Relaxed structures from a DFT study of Sb on N's site at the prismatic stacking fault on (11-20) in AlN (P63mc)

They can include metastable forms and reference structures, such as a clean host or a free molecule. Learned potentials proposed many of the starting structures, and made any amorphous part.

A guest at one site (Al120N119Sb), relaxed in r2SCAN:
240
Lattice="9.9579 0 0 0 10.7633 0 -2.4895 0 23.4933" pbc="T T T"
Al 0.002 0.906 0.703
N 3.086 0.905 0.695
Al 4.984 0.906 0.709
N 8.064 0.904 0.708
N 0.594 4.5 0.698
Al 2.492 4.501 0.692
N 5.575 4.5 0.703
Al 7.472 4.497 0.705
Al 0.003 6.29 0.706
N 3.084 6.29 0.705
Al 4.983 6.29 0.71
N 8.063 6.288 0.711
N 0.595 9.879 0.706
Al 2.494 9.878 0.704
N 5.574 9.878 0.71
Al 7.472 9.876 0.71
N 0.595 1.815 2.244
Al 2.493 1.817 2.226
N 5.577 1.814 2.249
Al 7.473 1.811 2.25
Al 0.001 3.606 2.247
N 3.085 3.607 2.235
Al 2.493 7.199 2.248
Al 4.985 3.606 2.251
N 8.063 3.603 2.255
N 0.595 7.195 2.252
N 5.575 7.195 2.256
Al 7.473 7.191 2.258
Al 0.004 8.985 2.257
N 3.085 8.987 2.256
Al 4.984 8.985 2.261
N 8.064 8.983 2.261
Al 0.001 0.917 3.789
N 3.092 0.918 3.757
Al 4.988 0.916 3.795
N 8.063 0.915 3.797
N 0.593 4.511 3.79
Al 2.491 4.523 3.767
N 5.576 4.511 3.795
Al 7.472 4.506 3.803
Al 0.003 6.302 3.804
N 3.084 6.314 3.799
Al 4.985 6.303 3.809
N 8.064 6.298 3.81
N 0.595 9.89 3.804
Al 2.495 9.897 3.798
N 5.576 9.888 3.809
Al 7.474 9.886 3.808
N 0.605 1.819 5.333
Al 2.505 1.834 5.267
N 5.569 1.819 5.342
Al 7.463 1.817 5.341
Al 0.001 3.613 5.34
N 3.082 3.632 5.304
Al 4.985 3.618 5.346
Al 2.495 7.242 5.338
N 8.063 3.607 5.354
N 0.595 7.205 5.352
N 5.578 7.205 5.357
Al 7.474 7.202 5.359
Al 0.006 8.992 5.357
N 3.087 9.023 5.358
Al 4.984 8.996 5.365
N 8.065 8.992 5.361
N 3.091 0.946 6.814
Al 2.486 4.625 6.8
Al -0.022 0.885 6.852
Al 5.006 0.922 6.91
N 8.07 0.896 6.865
N 0.589 4.524 6.878
N 5.584 4.517 6.889
Al 7.47 4.525 6.898
Al -0.001 6.311 6.906
Al 4.987 6.307 6.911
N 8.063 6.316 6.913
N 3.092 6.387 6.881
N 0.608 9.876 6.915
Al 2.506 9.912 6.922
N 5.565 9.879 6.927
Al 7.466 9.882 6.913
Al 2.339 2.032 8.108
N 3.094 3.756 8.275
N 0.487 1.824 8.391
N 5.722 1.823 8.392
Al 7.589 1.846 8.417
Al -0.012 3.636 8.449
Al 4.99 3.576 8.435
N 8.079 3.649 8.456
N 0.611 7.18 8.473
Al 2.507 7.211 8.485
N 5.578 7.19 8.479
Al 7.473 7.203 8.481
Al 0.02 8.959 8.467
N 3.092 9.02 8.505
Al 4.99 8.982 8.5
N 8.09 8.981 8.457
Al 0.071 0.912 10.033
Al 5.535 0.94 10.042
N 8.048 0.954 10.02
N 0.612 4.422 9.993
Al 2.527 4.409 9.991
N 5.571 4.425 9.984
Al 7.469 4.497 9.996
Al 0.024 6.274 10.003
N 3.092 6.333 10.003
Al 4.985 6.274 10.002
N 8.078 6.349 10.007
N 0.585 9.801 10.023
N 5.657 9.789 10.025
Al 7.544 9.807 10.024
Al 2.471 9.847 10.063
Sb 3.176 1.669 10.306
N 8.073 4.4 11.804
Al 0.02 4.469 11.805
Al 4.976 4.474 11.808
N 0.597 6.333 11.815
Al 2.499 6.257 11.811
N 5.592 6.326 11.81
Al 7.485 6.262 11.815
N 8.087 9.713 11.82
Al -0.019 9.776 11.835
Al 5.004 9.878 11.821
N 0.452 0.846 11.949
Al 7.613 0.82 11.908
N 5.753 0.87 11.938
N 3.091 4.464 11.862
N 3.081 9.723 11.87
Al 2.297 0.674 12.268
N 0.606 3.571 13.344
N 5.566 3.568 13.338
Al 7.46 3.553 13.336
Al 4.984 7.162 13.339
Al -0.031 1.811 13.436
Al 5.003 1.769 13.371
N 8.072 1.787 13.423
Al 2.506 3.539 13.356
N 3.096 7.112 13.369
N 8.068 7.134 13.357
Al 0.001 7.157 13.354
N 0.612 8.933 13.376
Al 2.501 8.856 13.401
N 5.565 8.948 13.356
Al 7.454 8.907 13.355
N 3.092 1.745 13.537
N 5.57 0.874 14.946
Al 7.458 0.864 14.94
N 3.082 4.445 14.923
Al 0.002 4.469 14.902
Al 4.977 4.465 14.9
N 8.06 4.455 14.897
Al 2.494 6.226 14.915
Al 7.467 6.242 14.906
N 0.594 6.255 14.908
N 5.572 6.257 14.901
Al -0.001 9.847 14.918
N 3.078 9.827 14.93
Al 4.982 9.848 14.914
N 8.058 9.835 14.899
N 0.6 0.873 14.956
Al 2.498 0.86 15.05
Al -0.004 1.778 16.49
N 3.092 1.782 16.543
Al 4.987 1.78 16.485
N 8.06 1.775 16.477
N 0.591 3.568 16.457
Al 2.493 3.567 16.475
N 5.574 3.572 16.456
Al 7.472 3.568 16.454
N 3.082 7.147 16.459
Al 0.001 7.153 16.456
Al 4.982 7.153 16.452
N 8.061 7.153 16.451
N 0.591 8.946 16.466
Al 2.489 8.933 16.479
N 5.572 8.946 16.462
Al 7.471 8.945 16.457
N 0.593 0.877 18.031
N 5.576 0.878 18.029
Al 7.47 0.88 18.022
N -1.896 4.473 18.003
Al 0.002 4.473 18.005
N 3.084 4.474 18.017
Al 4.982 4.473 18.006
N 0.593 6.263 18.009
Al 2.492 6.261 18.013
N 5.573 6.264 18.008
Al 7.471 6.264 18.005
Al 0.001 9.85 18.013
N 3.082 9.849 18.019
N -1.897 9.851 18.006
Al 4.983 9.851 18.011
Al 2.49 0.877 18.059
N -1.896 1.789 19.563
Al 0 1.788 19.567
N 3.086 1.79 19.585
Al 4.983 1.787 19.568
N 0.594 3.578 19.556
Al 2.493 3.58 19.564
N 5.573 3.579 19.558
Al 7.471 3.58 19.554
N -1.896 7.168 19.552
Al 0.002 7.167 19.555
N 3.084 7.168 19.558
Al 4.982 7.167 19.555
N 0.594 8.957 19.562
Al 2.492 8.956 19.567
N 5.573 8.958 19.562
Al 7.471 8.959 19.558
N 0.594 0.891 21.11
Al 2.492 0.893 21.122
N 5.575 0.891 21.114
Al 7.471 0.893 21.109
N -1.896 4.486 21.099
Al 0.002 4.485 21.099
N 3.084 4.487 21.106
Al 4.982 4.484 21.103
N 0.594 6.275 21.105
Al 2.493 6.276 21.108
N 5.573 6.275 21.107
Al 7.471 6.277 21.103
N -1.896 9.866 21.103
Al 0.003 9.864 21.106
N 3.084 9.865 21.11
Al 4.983 9.864 21.107
N -1.895 1.802 22.65
Al 0.002 1.801 22.647
N 0.595 3.591 22.647
Al 7.471 3.593 22.649
N -1.895 7.182 22.649
Al 0.003 7.182 22.649
N 3.086 1.802 22.658
Al 4.983 1.799 22.655
Al 2.494 3.593 22.654
N 5.573 3.591 22.654
N 3.084 7.182 22.652
Al 4.983 7.18 22.653
N 0.595 8.971 22.655
Al 2.493 8.972 22.659
N 5.574 8.971 22.658
Al 7.471 8.973 22.654

A guest at one site (Al120N119Sb), relaxed in r2SCAN:
240
Lattice="9.9579 0 0 0 10.7633 0 -2.4895 0 23.4933" pbc="T T T"
Al 0.005 0.894 0.702
N 3.087 0.892 0.697
Al 4.986 0.894 0.707
N 8.066 0.892 0.704
N 0.597 4.487 0.694
Al 2.495 4.486 0.677
N 5.578 4.487 0.701
Al 7.474 4.485 0.699
Al 0.005 6.278 0.701
N 3.087 6.277 0.693
Al 4.986 6.277 0.706
N 8.066 6.276 0.707
N 0.597 9.867 0.706
Al 2.495 9.867 0.698
N 5.577 9.867 0.709
Al 7.474 9.865 0.708
Al 2.497 1.791 2.243
Al 0.002 3.582 2.235
N 3.093 3.576 2.202
Al 4.989 3.58 2.245
N 8.064 3.581 2.242
Al 2.495 7.18 2.234
N 3.086 8.969 2.242
N 0.597 1.792 2.251
N 5.577 1.789 2.258
Al 7.474 1.789 2.252
N 0.596 7.174 2.25
N 5.577 7.175 2.255
Al 7.475 7.172 2.257
Al 0.005 8.965 2.252
Al 4.986 8.967 2.257
N 8.066 8.963 2.256
Al 2.502 4.479 3.72
Al 0.008 0.889 3.799
N 3.086 0.9 3.791
Al 4.981 0.892 3.81
N 8.065 0.889 3.8
N 0.603 4.478 3.778
N 5.574 4.476 3.793
Al 7.466 4.475 3.788
Al 0.003 6.268 3.796
N 3.086 6.271 3.77
Al 4.989 6.269 3.8
N 8.064 6.267 3.808
N 0.596 9.862 3.803
Al 2.497 9.878 3.785
N 5.578 9.864 3.807
Al 7.474 9.862 3.804
Al -0.011 3.552 5.303
N 3.085 3.596 5.256
N 8.078 3.554 5.312
N 0.6 7.168 5.341
Al 2.5 7.211 5.292
Al -0.001 8.953 5.346
N 3.098 8.963 5.303
N 0.609 1.773 5.359
Al 2.51 1.784 5.362
N 5.56 1.781 5.376
Al 7.461 1.777 5.351
Al 5.001 3.59 5.369
N 5.576 7.162 5.352
Al 7.467 7.175 5.355
Al 4.992 8.954 5.353
N 8.062 8.962 5.354
Al 2.344 4.652 6.613
N 0.477 4.497 6.85
N 5.74 4.499 6.846
Al 7.604 4.518 6.848
N 3.083 6.356 6.835
Al -0.013 0.83 6.869
N 3.086 0.772 6.861
Al 4.998 0.862 6.936
N 8.078 0.86 6.872
Al 4.998 6.236 6.904
Al -0.015 6.31 6.909
N 8.075 6.329 6.926
N 0.602 9.811 6.914
Al 2.504 9.77 6.874
N 5.574 9.821 6.922
Al 7.465 9.844 6.913
Al 2.347 1.385 8.464
N 0.491 1.676 8.476
N 5.743 1.672 8.481
Al 7.606 1.712 8.479
Al 0.075 3.547 8.483
Sb 3.227 3.574 8.543
Al 5.629 3.555 8.493
N 8.043 3.58 8.476
N 0.609 7.14 8.479
Al 2.504 7.149 8.478
N 5.565 7.128 8.476
Al 7.459 7.194 8.495
Al 0.009 8.924 8.486
N 3.089 8.927 8.457
Al 4.98 8.914 8.484
N 8.072 8.973 8.478
N 3.099 0.743 9.999
Al -0.001 0.819 10.048
Al 5.004 0.843 9.984
N 8.094 0.909 10.048
Al 4.987 6.266 10.03
N 0.607 9.724 10.046
N 5.589 9.742 10.029
Al 7.48 9.826 10.033
N 0.429 4.463 10.081
N 5.768 4.467 10.097
Al 7.641 4.532 10.081
Al -0.011 6.351 10.055
N 8.079 6.416 10.056
N 3.071 6.485 10.126
Al 2.517 9.699 10.068
Al 2.28 4.697 10.343
Al 2.513 0.834 11.809
N 0.618 0.926 11.829
N 5.57 0.942 11.808
Al 7.47 0.872 11.83
Al 5.016 4.525 11.85
Al 4.993 9.842 11.834
N 8.074 9.782 11.844
N 8.076 4.496 11.909
Al -0.03 4.557 11.915
Al 7.441 6.322 11.852
N 0.643 6.386 11.855
Al 2.556 6.445 11.943
N 5.558 6.391 11.853
N 3.099 9.739 11.879
Al 0.011 9.836 11.853
N 3.107 4.583 11.986
Al 0.012 1.815 13.335
N 3.085 1.794 13.325
Al 4.981 1.818 13.329
N 8.071 1.791 13.34
N 0.604 3.601 13.374
Al 2.498 3.591 13.394
N 5.579 3.599 13.366
Al 7.467 3.574 13.373
Al 0.003 7.211 13.385
Al 4.995 7.226 13.398
N 8.072 7.181 13.382
N 0.602 8.985 13.394
Al 2.492 8.979 13.429
N 5.594 8.998 13.383
Al 7.477 8.958 13.377
N 3.114 7.234 13.483
N 0.596 0.92 14.903
Al 2.494 0.915 14.906
N 5.575 0.924 14.898
Al 7.473 0.902 14.904
Al 0.003 4.494 14.93
Al 4.982 4.499 14.922
N 8.065 4.48 14.925
N 0.595 6.285 14.925
N 5.582 6.287 14.928
Al 7.477 6.271 14.925
Al 0.001 9.895 14.928
N 3.09 9.899 14.946
Al 4.987 9.898 14.923
N 8.066 9.877 14.921
N 3.087 4.484 14.953
Al 2.494 6.272 14.962
Al 0.005 1.804 16.458
N 3.087 1.805 16.46
Al 4.986 1.807 16.455
N 8.065 1.8 16.455
N 0.597 3.593 16.47
Al 2.495 3.591 16.485
N 5.578 3.596 16.466
Al 7.473 3.59 16.469
Al 0.006 7.187 16.471
N 3.088 7.189 16.491
Al 4.986 7.187 16.473
N 8.067 7.184 16.466
N 0.598 8.98 16.466
Al 2.498 8.981 16.479
N 5.576 8.98 16.464
Al 7.474 8.976 16.465
N 0.597 0.902 18.005
Al 2.496 0.903 18.008
N 5.576 0.903 18.004
Al 7.474 0.901 18.005
N -1.893 4.492 18.013
Al 0.004 4.493 18.014
N 3.088 4.494 18.025
Al 4.985 4.493 18.014
N 0.597 6.283 18.015
Al 2.495 6.284 18.028
N 5.578 6.284 18.017
Al 7.475 6.284 18.013
N -1.892 9.874 18.012
Al 0.006 9.875 18.013
N 3.088 9.878 18.023
Al 4.985 9.876 18.014
N -1.892 1.799 19.554
Al 0.006 1.799 19.553
N 3.087 1.8 19.558
Al 4.985 1.799 19.555
N 0.598 3.589 19.554
Al 2.495 3.59 19.564
N 5.577 3.589 19.557
Al 7.474 3.59 19.556
N -1.892 7.183 19.559
Al 0.005 7.183 19.559
N 3.088 7.185 19.569
Al 4.985 7.182 19.563
N 0.598 8.973 19.557
Al 2.496 8.975 19.565
N 5.577 8.973 19.559
Al 7.474 8.974 19.558
N 0.598 0.897 21.099
Al 2.496 0.899 21.104
N 5.576 0.898 21.102
Al 7.474 0.899 21.101
N -1.892 4.49 21.101
Al 0.005 4.489 21.096
N 3.088 4.49 21.107
Al 4.985 4.488 21.104
N 0.597 6.279 21.101
Al 2.496 6.281 21.11
N 5.577 6.279 21.107
Al 7.474 6.281 21.104
N -1.892 9.872 21.105
Al 0.006 9.871 21.103
N 3.088 9.873 21.11
Al 4.985 9.87 21.107
N -1.892 1.796 22.649
Al 0.007 1.795 22.645
N 0.599 3.584 22.634
Al 2.496 3.587 22.649
N 5.576 3.585 22.647
Al 7.473 3.587 22.644
Al 0.006 7.18 22.645
N 0.598 8.969 22.647
N 3.087 1.796 22.653
Al 4.985 1.794 22.651
N -1.892 7.18 22.65
N 3.088 7.18 22.655
Al 4.985 7.178 22.654
Al 2.496 8.97 22.654
N 5.576 8.968 22.653
Al 7.474 8.97 22.651

A guest at one site (Al120N119Sb), relaxed in r2SCAN:
240
Lattice="9.9579 0 0 0 10.7633 0 -2.4895 0 23.4933" pbc="T T T"
N 3.094 0.893 0.638
Al 0.001 0.898 0.678
Al 4.99 0.898 0.688
N 8.064 0.897 0.687
N 0.596 4.492 0.691
Al 2.495 4.499 0.675
N 5.577 4.492 0.696
Al 7.475 4.488 0.7
Al 0.005 6.283 0.697
N 3.086 6.288 0.689
Al 4.986 6.285 0.702
N 8.066 6.28 0.702
N 0.597 9.872 0.696
Al 2.498 9.872 0.689
N 5.577 9.869 0.704
Al 7.474 9.868 0.699
Al 2.501 1.8 2.15
N 0.602 1.798 2.22
N 5.575 1.796 2.237
Al 7.467 1.794 2.234
Al 0.003 3.588 2.239
N 3.086 3.593 2.213
Al 4.989 3.589 2.244
N 0.596 7.183 2.247
Al 2.497 7.2 2.231
Al 7.474 7.182 2.25
Al 0.009 8.973 2.247
N 3.085 8.985 2.242
N 8.065 8.972 2.249
N 8.064 3.586 2.252
N 5.578 7.185 2.252
Al 4.98 8.977 2.258
Al -0.014 0.874 3.748
N 3.086 0.919 3.678
Al 2.5 4.541 3.732
Al 5.001 0.915 3.814
N 8.076 0.873 3.758
N 0.601 4.494 3.781
N 5.577 4.487 3.795
Al 7.467 4.495 3.797
Al -0.002 6.278 3.791
N 3.099 6.292 3.753
Al 4.993 6.279 3.8
N 8.062 6.282 3.799
N 0.611 9.86 3.807
Al 2.512 9.871 3.816
N 5.557 9.867 3.823
Al 7.459 9.859 3.801
Al 2.341 1.989 5.019
N 0.475 1.832 5.288
N 5.743 1.83 5.295
Al 7.611 1.832 5.303
N 3.084 3.691 5.277
Al 2.505 7.091 5.33
Al -0.011 8.923 5.322
N 3.086 8.857 5.327
N 8.078 8.94 5.323
Al -0.013 3.645 5.353
Al 5.001 3.57 5.352
N 8.076 3.65 5.368
N 0.603 7.137 5.36
N 5.573 7.148 5.372
Al 7.467 7.16 5.363
Al 5.001 8.958 5.392
Al 0.101 0.887 6.93
Al 5.601 0.885 6.93
N 8.054 0.906 6.932
N 0.607 4.468 6.93
Al 2.508 4.463 6.926
N 5.557 4.455 6.931
Al 7.457 4.505 6.929
Al 0.009 6.264 6.93
N 3.079 6.266 6.935
Al 4.98 6.254 6.931
N 8.065 6.294 6.934
Al 2.342 9.485 6.925
N 0.475 9.759 6.932
N 5.744 9.765 6.932
Al 7.615 9.793 6.93
Sb 3.186 0.928 6.951
Al -0.015 3.627 8.508
Al 5 3.553 8.514
N 8.081 3.654 8.496
N 0.611 7.134 8.503
Al 2.506 7.122 8.537
N 5.581 7.146 8.493
Al 7.467 7.181 8.505
Al -0.01 8.906 8.547
N 3.094 8.875 8.531
Al 5 8.942 8.474
N 8.085 8.948 8.541
N 0.489 1.83 8.576
N 5.744 1.826 8.571
Al 7.601 1.853 8.562
N 3.097 3.709 8.578
Al 2.338 2.037 8.869
Al 5.017 0.921 10.031
N 0.621 4.433 10.042
N 5.584 4.433 10.036
Al 7.47 4.502 10.035
Al 0.007 6.276 10.043
Al 5.001 6.285 10.038
N 8.074 6.345 10.036
N 0.626 9.802 10.028
N 5.561 9.81 10.012
Al 2.525 9.886 10.014
Al 7.462 9.859 10.034
Al -0.014 0.867 10.075
N 8.084 0.933 10.067
Al 2.514 4.573 10.082
N 3.11 6.372 10.088
N 3.11 1.027 10.17
N 5.599 0.942 11.846
N 8.079 4.421 11.833
Al 0.015 4.488 11.842
Al 4.993 4.495 11.839
N 0.606 6.345 11.843
N 5.594 6.346 11.841
Al 7.485 6.277 11.841
Al 0.018 9.84 11.839
N 3.094 9.778 11.837
N 8.077 9.774 11.832
Al 4.986 9.865 11.827
N 0.603 0.929 11.863
Al 2.497 0.857 11.911
Al 7.484 0.869 11.855
N 3.098 4.444 11.868
Al 2.504 6.3 11.875
Al 7.475 3.56 13.348
Al 0.003 1.808 13.364
N 3.099 1.785 13.393
Al 4.99 1.81 13.354
N 8.074 1.781 13.364
N 0.605 3.588 13.359
Al 2.498 3.563 13.366
N 5.585 3.592 13.357
Al 0.003 7.192 13.364
N 3.101 7.171 13.388
Al 4.991 7.198 13.36
N 8.074 7.161 13.366
Al 2.499 8.941 13.364
Al 7.472 8.938 13.356
N 0.608 8.966 13.368
N 5.583 8.977 13.357
N 0.598 0.899 14.912
Al 2.495 0.886 14.929
N 5.578 0.901 14.909
Al 7.473 0.883 14.911
Al 0.005 4.489 14.907
N 3.088 4.476 14.915
Al 4.985 4.491 14.907
N 8.066 4.472 14.902
N 0.599 6.278 14.909
Al 2.496 6.263 14.922
N 5.578 6.281 14.908
Al 7.473 6.261 14.91
Al 0.005 9.873 14.91
N 3.087 9.861 14.911
Al 4.985 9.876 14.906
N 8.066 9.856 14.903
Al 0.006 1.795 16.454
N 3.089 1.793 16.464
Al 4.987 1.796 16.455
N 8.066 1.791 16.451
N 0.598 3.585 16.451
Al 2.497 3.583 16.46
N 5.577 3.587 16.452
Al 7.475 3.582 16.451
Al 0.007 7.176 16.454
N 3.088 7.174 16.46
Al 4.986 7.177 16.455
N 8.066 7.172 16.452
N 0.598 8.967 16.452
Al 2.497 8.964 16.457
N 5.577 8.968 16.451
Al 7.475 8.964 16.452
N 0.598 0.893 17.997
Al 2.496 0.894 18.006
N 5.577 0.894 18.001
Al 7.474 0.894 17.998
N -1.892 4.486 17.997
Al 0.006 4.486 17.997
N 3.088 4.487 18.004
Al 4.986 4.486 18
N 0.598 6.277 18.001
Al 2.496 6.277 18.006
N 5.577 6.277 18.003
Al 7.475 6.276 18.001
N -1.892 9.866 17.999
Al 0.007 9.866 17.999
N 3.088 9.867 18.003
Al 4.986 9.867 18
N -1.892 1.797 19.542
Al 0.006 1.796 19.537
N 3.089 1.797 19.548
Al 4.986 1.796 19.546
N 0.598 3.587 19.542
Al 2.497 3.588 19.549
N 5.577 3.587 19.548
Al 7.474 3.588 19.544
N -1.892 7.178 19.547
Al 0.006 7.178 19.545
Al 4.986 7.177 19.549
N 0.598 8.967 19.545
N 5.577 8.968 19.548
Al 7.475 8.969 19.547
N 3.088 7.178 19.551
Al 2.496 8.969 19.55
N 0.599 0.895 21.075
Al 2.497 0.898 21.092
N 5.577 0.896 21.091
Al 7.473 0.897 21.086
N -1.892 4.49 21.09
Al 0.006 4.49 21.085
N 3.088 4.49 21.094
Al 4.985 4.488 21.095
N 0.598 6.28 21.091
Al 2.497 6.28 21.098
N 5.577 6.279 21.097
Al 7.474 6.28 21.094
N -1.892 9.87 21.093
Al 0.007 9.869 21.09
N 3.087 9.87 21.098
Al 4.985 9.868 21.095
N -1.893 1.801 22.629
Al 0.006 1.801 22.609
N 3.089 1.8 22.636
Al 4.985 1.798 22.636
N 0.598 3.591 22.629
Al 2.497 3.591 22.641
N 5.576 3.59 22.643
Al 7.473 3.592 22.637
N -1.893 7.18 22.642
Al 0.006 7.181 22.636
N 3.088 7.18 22.645
Al 4.985 7.178 22.645
N 0.598 8.969 22.637
Al 2.496 8.971 22.647
N 5.576 8.969 22.644
Al 7.474 8.971 22.641

A guest at one site (Al120N119Sb), relaxed in r2SCAN:
240
Lattice="9.9579 0 0 0 10.7633 0 -2.4895 0 23.4933" pbc="T T T"
Al 2.502 4.483 0.598
Al 0.01 0.894 0.694
N 3.086 0.904 0.689
Al 4.981 0.898 0.705
N 8.066 0.893 0.695
N 0.603 4.482 0.668
N 5.576 4.481 0.685
Al 7.468 4.478 0.681
Al 0.004 6.273 0.686
N 3.087 6.276 0.66
Al 4.99 6.273 0.691
N 8.065 6.27 0.698
N 0.597 9.867 0.694
Al 2.498 9.883 0.678
N 5.579 9.869 0.699
Al 7.475 9.866 0.696
N 3.087 3.6 2.126
Al 7.46 1.777 2.248
Al -0.012 3.557 2.195
N 8.078 3.555 2.205
N 0.602 7.177 2.23
Al 2.502 7.22 2.18
N 5.578 7.17 2.243
Al 7.468 7.177 2.244
Al -0.001 8.961 2.238
N 3.1 8.97 2.198
Al 4.994 8.961 2.246
N 8.063 8.964 2.245
N 0.612 1.78 2.255
Al 2.513 1.787 2.264
N 5.558 1.787 2.271
Al 5.002 3.598 2.261
Al 2.341 4.667 3.468
N 0.476 4.514 3.736
N 5.745 4.513 3.74
Al 7.613 4.514 3.749
N 3.085 6.366 3.725
Al -0.01 0.841 3.769
N 3.086 0.768 3.771
Al 5.001 0.875 3.838
N 8.079 0.856 3.768
Al -0.012 6.327 3.802
Al 5.002 6.251 3.799
N 8.078 6.33 3.813
N 0.603 9.819 3.806
Al 2.506 9.765 3.776
N 5.575 9.83 3.817
Al 7.468 9.839 3.809
Al 2.345 1.384 5.377
N 0.479 1.681 5.379
N 5.744 1.685 5.38
Al 7.614 1.701 5.378
Al 0.1 3.573 5.38
Sb 3.197 3.588 5.388
Al 5.614 3.573 5.38
N 8.051 3.58 5.38
Al 2.512 7.13 5.38
N 5.558 7.138 5.381
N 0.61 7.151 5.38
Al 7.46 7.177 5.379
Al 0.011 8.948 5.378
N 3.082 8.933 5.379
Al 4.983 8.939 5.379
N 8.066 8.969 5.38
Al 5 0.864 6.916
N 8.077 6.338 6.945
N 5.575 9.82 6.942
Al 7.466 9.846 6.946
Al -0.011 0.83 6.984
N 3.086 0.77 6.982
N 8.079 0.861 6.987
N 0.473 4.507 7.024
N 5.746 4.506 7.02
Al 7.613 4.523 7.008
Al 5 6.242 6.957
Al -0.015 6.319 6.952
N 3.085 6.376 7.035
N 0.603 9.808 6.952
Al 2.505 9.77 6.978
Al 2.336 4.682 7.297
N 0.619 1.769 8.496
Al 2.514 1.807 8.49
N 5.566 1.778 8.481
Al 7.46 1.798 8.51
Al 5.004 3.576 8.501
N 0.611 7.164 8.526
N 5.585 7.159 8.516
Al 7.468 7.196 8.519
Al -0.001 8.936 8.524
Al 4.995 8.939 8.516
N 8.071 8.97 8.511
Al -0.014 3.532 8.566
N 3.097 3.604 8.629
N 8.084 3.563 8.551
Al 2.502 7.239 8.586
N 3.109 8.977 8.557
Al 0.017 0.891 10.029
Al 4.987 0.897 10.02
N 3.095 0.967 10.033
N 8.077 0.956 10.029
N 5.585 4.411 10.05
Al 7.472 4.475 10.048
Al 0.013 6.261 10.039
Al 4.994 6.266 10.038
N 8.078 6.326 10.028
N 0.607 9.805 10.031
N 5.592 9.81 10.028
Al 2.504 9.891 10.043
Al 7.483 9.871 10.03
N 0.615 4.405 10.063
Al 2.509 4.462 10.136
N 3.095 6.331 10.069
Al 2.506 0.906 11.835
Al 7.481 0.896 11.829
N 0.609 0.964 11.829
N 5.586 0.968 11.825
N 8.075 4.426 11.844
N 0.606 6.343 11.84
N 5.592 6.346 11.837
Al 7.484 6.278 11.833
N 3.099 9.816 11.839
N 8.078 9.805 11.83
Al 0.014 9.873 11.833
Al 4.994 9.878 11.829
N 3.109 4.445 11.897
Al 0.007 4.491 11.854
Al 5.001 4.494 11.851
Al 2.502 6.291 11.862
Al 0.006 1.816 13.348
Al 4.987 1.819 13.347
Al 7.475 8.951 13.346
N 3.096 1.792 13.361
N 8.074 1.787 13.352
N 0.605 3.594 13.365
Al 2.495 3.567 13.381
N 5.589 3.595 13.366
Al 7.476 3.565 13.356
Al 0.005 7.204 13.351
N 3.098 7.184 13.371
Al 4.989 7.205 13.35
N 8.074 7.173 13.354
N 0.606 8.982 13.354
Al 2.498 8.959 13.354
N 5.585 8.984 13.352
N 0.598 0.905 14.898
Al 2.495 0.89 14.906
N 5.577 0.906 14.898
Al 7.474 0.888 14.9
Al 0.004 4.499 14.906
N 3.089 4.486 14.918
Al 4.985 4.499 14.908
N 8.067 4.482 14.902
N 0.598 6.288 14.899
Al 2.496 6.275 14.911
N 5.577 6.289 14.9
Al 7.474 6.272 14.901
Al 0.005 9.88 14.901
N 3.088 9.866 14.904
Al 4.985 9.881 14.901
N 8.066 9.863 14.898
Al 0.007 1.799 16.445
N 3.088 1.796 16.449
Al 4.987 1.799 16.447
N 8.066 1.795 16.444
N 0.599 3.59 16.443
N 5.578 3.59 16.448
Al 7.475 3.586 16.446
Al 0.007 7.183 16.445
Al 4.987 7.183 16.448
N 8.067 7.178 16.444
N 0.598 8.973 16.443
Al 2.497 8.971 16.45
N 5.577 8.974 16.445
Al 7.475 8.969 16.445
Al 2.497 3.587 16.456
N 3.089 7.181 16.451
N 0.598 0.897 17.991
Al 2.497 0.897 17.997
N 5.577 0.898 17.994
Al 7.475 0.897 17.993
N -1.892 4.489 17.991
Al 0.006 4.489 17.985
N 3.089 4.49 17.998
Al 4.986 4.489 17.994
N 0.598 6.28 17.989
Al 2.497 6.28 17.996
N 5.577 6.28 17.995
Al 7.475 6.28 17.992
N -1.891 9.869 17.993
Al 0.007 9.871 17.991
N 3.088 9.87 17.997
Al 4.986 9.87 17.995
N -1.891 1.796 19.54
Al 0.008 1.796 19.537
N 3.088 1.796 19.545
Al 4.986 1.795 19.543
N 0.6 3.585 19.522
Al 2.497 3.588 19.54
N 5.577 3.586 19.538
Al 7.474 3.587 19.534
N -1.892 7.18 19.538
Al 0.007 7.181 19.533
N 3.088 7.18 19.542
Al 4.986 7.179 19.543
N 0.599 8.97 19.536
Al 2.497 8.971 19.544
N 5.577 8.969 19.542
Al 7.475 8.971 19.54
N 0.598 0.894 21.083
Al 2.497 0.896 21.093
N 5.577 0.894 21.09
Al 7.475 0.896 21.088
N -1.892 4.489 21.077
Al 0.006 4.489 21.057
N 3.09 4.489 21.085
Al 4.986 4.486 21.083
N 0.598 6.279 21.075
Al 2.498 6.279 21.088
N 5.577 6.278 21.09
Al 7.474 6.28 21.084
N -1.892 9.868 21.089
Al 0.007 9.869 21.082
N 3.089 9.868 21.092
Al 4.986 9.866 21.092
N -1.892 1.795 22.637
Al 0.009 1.794 22.63
N 3.088 1.792 22.645
Al 4.986 1.791 22.639
N 0.605 3.579 22.578
Al 2.501 3.584 22.629
N 5.576 3.583 22.627
Al 7.471 3.584 22.619
N -1.893 7.178 22.633
Al 0.006 7.184 22.616
N 3.088 7.178 22.637
Al 4.986 7.174 22.64
N 0.598 8.973 22.628
Al 2.498 8.971 22.642
N 5.577 8.966 22.641
Al 7.474 8.969 22.637
